Relaxed structures: Pnma SnSe(100) on P42/mnm SnO2(101)

4 cells of SnSe(100) on 3 of SnO2(101), with [001] along [010]; the film is strained by +4.5% and +3.1% in the plane and −2.1% along its normal. The learned potential PET-MAD placed the film on the substrate, for up to three pairs of terminations. DFT then relaxed up to 6 Å on each side of the interface, with the rest of the substrate held and the rest of the film rigid, and the same atoms of each slab alone.

The interface (84 O, 32 Se and 74 Sn atoms), relaxed in r2SCAN+rVV10:
190
Lattice="4.7519 0 0 0 17.195 0 0 0 53.76" pbc="T T F"
O 0.876 0.989 7.033
O 1.494 3.852 7.032
O 0.876 6.72 7.033
O 1.494 9.583 7.032
O 0.876 12.452 7.033
O 1.494 15.315 7.032
Sn 2.195 2.227 7.905
Sn 0.182 5.092 7.906
Sn 2.195 7.959 7.905
Sn 0.182 10.824 7.906
Sn 2.195 13.69 7.905
Sn 0.182 16.555 7.906
O 3.286 0.513 8.604
O 3.84 3.379 8.606
O 3.286 6.245 8.604
O 3.84 9.11 8.606
O 3.286 11.977 8.604
O 3.84 14.842 8.606
O 1.455 2.027 9.786
O 0.92 4.892 9.788
O 1.455 7.759 9.786
O 0.92 10.623 9.788
O 1.455 13.49 9.786
O 0.92 16.355 9.788
Sn 2.407 0.357 10.512
Sn 4.72 3.222 10.513
Sn 2.407 6.088 10.512
Sn 4.72 8.953 10.513
Sn 2.407 11.82 10.512
Sn 4.72 14.685 10.513
O 3.825 1.568 11.333
O 3.3 4.433 11.331
O 3.825 7.3 11.333
O 3.3 10.165 11.331
O 3.825 13.031 11.333
O 3.3 15.896 11.331
O 1.452 0.232 12.361
O 0.923 3.098 12.361
O 1.452 5.964 12.361
O 0.923 8.829 12.361
O 1.452 11.695 12.361
O 0.923 14.561 12.361
Sn 0 1.436 13.173
Sn 2.376 4.302 13.173
Sn 0 7.168 13.173
Sn 2.376 10.034 13.173
Sn 0 12.899 13.173
Sn 2.376 15.765 13.173
O 3.3 2.64 13.985
O 3.828 5.506 13.985
O 3.3 8.372 13.985
O 3.828 11.238 13.985
O 3.3 14.104 13.985
O 3.828 16.97 13.985
O 0.923 1.306 15.018
O 1.452 4.172 15.018
O 0.923 7.037 15.018
O 1.452 9.903 15.018
O 0.923 12.769 15.018
O 1.452 15.635 15.018
Sn 2.376 2.51 15.83
Sn 0 5.376 15.83
Sn 2.376 8.242 15.83
Sn 0 11.107 15.83
Sn 2.376 13.973 15.83
Sn 0 16.839 15.83
O 3.3 0.848 16.642
O 3.828 3.714 16.642
O 3.3 6.58 16.642
O 3.828 9.446 16.642
O 3.3 12.312 16.642
O 3.828 15.178 16.642
O 1.452 2.38 17.675
O 0.923 5.246 17.675
O 1.452 8.111 17.675
O 0.923 10.977 17.675
O 1.452 13.843 17.675
O 0.923 16.709 17.675
Sn 2.376 0.718 18.487
Sn 0 3.584 18.487
Sn 2.376 6.45 18.487
Sn 0 9.316 18.487
Sn 2.376 12.181 18.487
Sn 0 15.047 18.487
O 3.828 1.922 19.299
O 3.3 4.788 19.299
O 3.828 7.654 19.299
O 3.3 10.52 19.299
O 3.828 13.386 19.299
O 3.3 16.251 19.299
O 1.433 0.576 20.303
O 0.934 3.475 20.328
O 1.468 6.302 20.346
O 0.935 9.185 20.321
O 1.446 12.073 20.335
O 0.911 14.89 20.341
Sn 0.007 1.831 21.11
Sn 0.021 7.501 21.115
Sn 2.369 10.435 21.123
Sn 2.355 16.096 21.103
Sn 2.39 4.649 21.189
Sn 4.74 13.243 21.192
O 3.808 0.141 21.804
O 3.312 8.743 21.815
O 3.313 3.004 22.011
O 3.8 5.903 22.026
O 3.824 11.594 22.024
O 3.324 14.489 22.008
O 0.964 1.606 22.911
O 1.402 4.491 23.025
O 0.912 7.412 22.988
O 1.441 10.242 22.972
O 0.967 13.089 23.043
O 1.462 15.991 22.963
Sn 2.442 8.568 23.593
Sn 4.697 17.147 23.574
Sn 2.357 2.797 23.873
Sn 4.732 5.726 23.885
Sn 4.751 11.418 23.911
Sn 2.407 14.338 23.87
O 3.4 1.131 24.541
O 3.799 9.707 24.569
O 3.78 15.737 24.633
O 3.699 4.143 24.692
O 3.331 7.136 24.653
O 3.409 12.751 24.708
Se 1.298 2.227 26.227
Se 1.337 14.783 26.241
Se 1.016 6.117 26.271
Se 1.253 10.845 26.295
Sn 4.027 8.325 26.364
Sn 3.123 17.066 26.372
Sn 3.945 3.994 26.824
Sn 3.135 12.852 26.883
Sn 4.718 10.8 28.9
Se 1.458 0.115 29.449
Se 1.608 8.598 29.352
Se 1.507 4.377 29.535
Se 1.469 13.011 29.57
Sn 4.725 6.587 30.049
Sn 4.671 2.264 30.101
Sn 4.655 15.179 30.069
Sn 3.028 0.094 32.285
Sn 3.028 4.393 32.285
Sn 3.028 8.692 32.285
Sn 3.028 12.99 32.285
Se 1.259 2.233 32.622
Se 1.259 6.532 32.622
Se 1.259 10.83 32.622
Se 1.259 15.129 32.622
Se 3.637 0.085 34.972
Se 3.637 4.383 34.972
Se 3.637 8.682 34.972
Se 3.637 12.981 34.972
Sn 0.653 2.243 35.31
Sn 0.653 6.541 35.31
Sn 0.653 10.84 35.31
Sn 0.653 15.139 35.31
Sn 1.907 0.092 37.909
Sn 1.907 4.39 37.909
Sn 1.907 8.689 37.909
Sn 1.907 12.988 37.909
Se 3.677 2.255 38.248
Se 3.677 6.553 38.248
Se 3.677 10.852 38.248
Se 3.677 15.151 38.248
Se 1.303 0.105 40.595
Se 1.303 4.404 40.595
Se 1.303 8.703 40.595
Se 1.303 13.002 40.595
Sn 4.284 2.24 40.934
Sn 4.284 6.539 40.934
Sn 4.284 10.837 40.934
Sn 4.284 15.136 40.934
Sn 3.052 0.091 43.766
Sn 3.052 4.39 43.766
Sn 3.052 8.689 43.766
Sn 3.052 12.988 43.766
Se 1.254 2.244 44.036
Se 1.254 6.543 44.036
Se 1.254 10.842 44.036
Se 1.254 15.14 44.036
Se 3.637 0.097 46.428
Se 3.637 4.396 46.428
Se 3.637 8.694 46.428
Se 3.637 12.993 46.428
Sn 0.693 2.246 46.692
Sn 0.693 6.545 46.692
Sn 0.693 10.844 46.692
Sn 0.693 15.143 46.692

The strained slab of Pnma SnSe(100) alone (32 Se and 32 Sn atoms), relaxed in r2SCAN+rVV10:
64
Lattice="4.7519 0 0 0 17.195 0 0 0 33.6" pbc="T T F"
Sn 1.797 0.134 6.868
Sn 1.797 4.433 6.869
Sn 1.797 8.732 6.868
Sn 1.797 13.03 6.868
Se 3.589 2.283 7.136
Se 3.589 6.582 7.136
Se 3.589 10.881 7.136
Se 3.589 15.179 7.136
Se 1.209 0.134 9.509
Se 1.209 4.433 9.51
Se 1.209 8.732 9.51
Se 1.209 13.03 9.509
Sn 4.172 2.283 9.806
Sn 4.172 6.582 9.806
Sn 4.172 10.881 9.806
Sn 4.172 15.18 9.806
Sn 2.971 0.143 12.475
Sn 2.971 4.441 12.475
Sn 2.971 8.74 12.475
Sn 2.971 13.039 12.475
Se 1.201 2.281 12.811
Se 1.201 6.58 12.811
Se 1.201 10.879 12.811
Se 1.201 15.177 12.811
Se 3.58 0.133 15.161
Se 3.58 4.432 15.161
Se 3.58 8.73 15.161
Se 3.58 13.029 15.161
Sn 0.596 2.291 15.5
Sn 0.596 6.59 15.5
Sn 0.596 10.888 15.5
Sn 0.596 15.187 15.5
Sn 1.849 0.14 18.099
Sn 1.849 4.439 18.099
Sn 1.849 8.738 18.099
Sn 1.849 13.036 18.099
Se 3.62 2.303 18.438
Se 3.62 6.602 18.438
Se 3.62 10.9 18.438
Se 3.62 15.199 18.438
Se 1.246 0.154 20.785
Se 1.246 4.453 20.785
Se 1.246 8.751 20.785
Se 1.246 13.05 20.785
Sn 4.227 2.288 21.123
Sn 4.227 6.587 21.123
Sn 4.227 10.886 21.123
Sn 4.227 15.185 21.123
Sn 2.994 0.14 23.956
Sn 2.994 4.439 23.956
Sn 2.994 8.737 23.956
Sn 2.994 13.036 23.956
Se 1.196 2.293 24.226
Se 1.196 6.591 24.226
Se 1.196 10.89 24.226
Se 1.196 15.189 24.226
Se 3.579 0.145 26.618
Se 3.579 4.444 26.618
Se 3.579 8.743 26.618
Se 3.579 13.041 26.618
Sn 0.636 2.295 26.882
Sn 0.636 6.593 26.882
Sn 0.636 10.892 26.882
Sn 0.636 15.191 26.882
